Relaxed crystal structures

Mg2V4O9 (P-1), relaxed in r2SCAN+U:
{"group": "P-1", "cell": {"a": 5.01, "b": 5.016, "c": 13.748, "alpha": 89.27, "beta": 89.85, "gamma": 59.94}, "sites": [["Mg", "2i", 0.0102, 0.0032, 0.353], ["Mg", "2i", 0.0135, 0.9939, 0.1464], ["V", "2i", 0.324, 0.3271, 0.6843], ["V", "2i", 0.3323, 0.321, 0.9822], ["V", "2i", 0.3498, 0.3316, 0.1876], ["V", "2i", 0.3462, 0.3205, 0.4817], ["O", "2i", 0.0127, 0.6715, 0.2491], ["O", "2i", 0.0288, 0.6239, 0.5803], ["O", "2i", 0.0388, 0.3437, 0.082], ["O", "2i", 0.3144, 0.009, 0.2489], ["O", "2i", 0.344, 0.0132, 0.5839], ["O", "2i", 0.3473, 0.623, 0.0795], ["O", "2i", 0.3313, 0.679, 0.7534], ["O", "2i", 0.3639, 0.985, 0.9155], ["O", "2i", 0.3825, 0.6564, 0.4181]]}
